Relaxed crystal structures

La2Be3N2 (Cmmm), relaxed in r2SCAN:
{"group": "Cmmm", "cell": {"a": 3.853, "b": 14.994, "c": 3.761}, "sites": [["La", "4i", 0, 0.1259, 0], ["Be", "2c", 0.5, 0, 0.5], ["Be", "4j", 0, 0.2902, 0.5], ["N", "4j", 0, 0.3966, 0.5]]}

La3YN4 (R-3m), relaxed in r2SCAN:
{"group": "R-3m", "cell": {"a": 3.674, "c": 36.183}, "sites": [["Y", "3a", 0, 0, 0], ["La", "3b", 0, 0, 0.5], ["La", "6c", 0, 0, 0.2526], ["N", "6c", 0, 0, 0.3714], ["N", "6c", 0, 0, 0.1237]]}

LaTa8N (P4/nmm), relaxed in r2SCAN:
{"group": "P4/nmm", "origin": 2, "cell": {"a": 3.344, "c": 33.943}, "sites": [["La", "2c", 0.25, 0.25, 0.0611], ["N", "2c", 0.25, 0.25, 0.917], ["Ta", "2c", 0.25, 0.25, 0.859], ["Ta", "2c", 0.25, 0.25, 0.1871], ["Ta", "2c", 0.25, 0.25, 0.7649], ["Ta", "2c", 0.25, 0.25, 0.2839], ["Ta", "2c", 0.25, 0.25, 0.6681], ["Ta", "2c", 0.25, 0.25, 0.3798], ["Ta", "2c", 0.25, 0.25, 0.572], ["Ta", "2c", 0.25, 0.25, 0.4762]]}

LaTa7N2 (P4/mmm), relaxed in r2SCAN:
{"group": "P4/mmm", "cell": {"a": 3.265, "c": 16.646}, "sites": [["La", "1a", 0, 0, 0], ["N", "2h", 0.5, 0.5, 0.0806], ["Ta", "2h", 0.5, 0.5, 0.1915], ["Ta", "2g", 0, 0, 0.3], ["Ta", "2h", 0.5, 0.5, 0.399], ["Ta", "1b", 0, 0, 0.5]]}

ThTa7N2 (P4/mmm), relaxed in r2SCAN:
{"group": "P4/mmm", "cell": {"a": 3.253, "c": 16.522}, "sites": [["Th", "1a", 0, 0, 0], ["N", "2h", 0.5, 0.5, 0.0766], ["Ta", "2h", 0.5, 0.5, 0.1917], ["Ta", "2g", 0, 0, 0.2965], ["Ta", "2h", 0.5, 0.5, 0.3971], ["Ta", "1b", 0, 0, 0.5]]}

LaTa8N (I4mm), relaxed in r2SCAN:
{"group": "I4mm", "cell": {"a": 3.343, "c": 34.078}, "sites": [["Ta", "2a", 0, 0, 0], ["Ta", "2a", 0, 0, 0.5459], ["Ta", "2a", 0, 0, 0.0938], ["Ta", "2a", 0, 0, 0.6428], ["Ta", "2a", 0, 0, 0.1901], ["Ta", "2a", 0, 0, 0.7389], ["Ta", "2a", 0, 0, 0.2868], ["Ta", "2a", 0, 0, 0.8278], ["N", "2a", 0, 0, 0.9424], ["La", "2a", 0, 0, 0.4198]]}

LaTa8N (I4/mmm), relaxed in r2SCAN:
{"group": "I4/mmm", "cell": {"a": 3.528, "c": 29.407}, "sites": [["La", "2a", 0, 0, 0], ["N", "2b", 0, 0, 0.5], ["Ta", "4e", 0, 0, 0.4276], ["Ta", "4e", 0, 0, 0.1203], ["Ta", "4e", 0, 0, 0.3269], ["Ta", "4e", 0, 0, 0.2244]]}

LaNb8N (P4/nmm), relaxed in r2SCAN:
{"group": "P4/nmm", "origin": 2, "cell": {"a": 3.351, "c": 33.836}, "sites": [["La", "2c", 0.25, 0.25, 0.0611], ["N", "2c", 0.25, 0.25, 0.9169], ["Nb", "2c", 0.25, 0.25, 0.8585], ["Nb", "2c", 0.25, 0.25, 0.187], ["Nb", "2c", 0.25, 0.25, 0.7648], ["Nb", "2c", 0.25, 0.25, 0.2839], ["Nb", "2c", 0.25, 0.25, 0.6685], ["Nb", "2c", 0.25, 0.25, 0.38], ["Nb", "2c", 0.25, 0.25, 0.572], ["Nb", "2c", 0.25, 0.25, 0.4759]]}

La2TaN2 (P4/nmm), relaxed in r2SCAN:
{"group": "P4/nmm", "origin": 2, "cell": {"a": 3.684, "c": 27.496}, "sites": [["Ta", "2c", 0.25, 0.25, 0.0294], ["Ta", "2c", 0.25, 0.25, 0.9236], ["N", "2c", 0.25, 0.25, 0.8515], ["La", "2c", 0.25, 0.25, 0.1589], ["La", "2c", 0.25, 0.25, 0.7411], ["N", "2c", 0.25, 0.25, 0.2494], ["N", "2c", 0.25, 0.25, 0.6506], ["La", "2c", 0.25, 0.25, 0.3565], ["La", "2c", 0.25, 0.25, 0.5475], ["N", "2c", 0.25, 0.25, 0.4499]]}

La3Ta4N3 (P4/nmm), relaxed in r2SCAN:
{"group": "P4/nmm", "origin": 2, "cell": {"a": 3.609, "c": 28.555}, "sites": [["Ta", "2c", 0.25, 0.25, 0.0261], ["Ta", "2c", 0.25, 0.25, 0.9226], ["Ta", "2c", 0.25, 0.25, 0.1318], ["Ta", "2c", 0.25, 0.25, 0.8203], ["N", "2c", 0.25, 0.25, 0.7505], ["La", "2c", 0.25, 0.25, 0.2625], ["La", "2c", 0.25, 0.25, 0.6392], ["N", "2c", 0.25, 0.25, 0.3507], ["N", "2c", 0.25, 0.25, 0.5498], ["La", "2c", 0.25, 0.25, 0.4541]]}

La2WN2 (P4/nmm), relaxed in r2SCAN:
{"group": "P4/nmm", "origin": 2, "cell": {"a": 3.655, "c": 27.123}, "sites": [["W", "2c", 0.25, 0.25, 0.0319], ["W", "2c", 0.25, 0.25, 0.9325], ["N", "2c", 0.25, 0.25, 0.8591], ["La", "2c", 0.25, 0.25, 0.151], ["La", "2c", 0.25, 0.25, 0.7466], ["N", "2c", 0.25, 0.25, 0.2439], ["N", "2c", 0.25, 0.25, 0.6542], ["La", "2c", 0.25, 0.25, 0.3535], ["La", "2c", 0.25, 0.25, 0.5484], ["N", "2c", 0.25, 0.25, 0.4488]]}

La2GdN3 (P-3m1), relaxed in r2SCAN:
{"group": "P-3m1", "cell": {"a": 3.669, "c": 9.025}, "sites": [["Gd", "1a", 0, 0, 0], ["La", "2d", "1/3", "2/3", 0.3276], ["N", "2d", "1/3", "2/3", 0.844], ["N", "1b", 0, 0, 0.5]]}
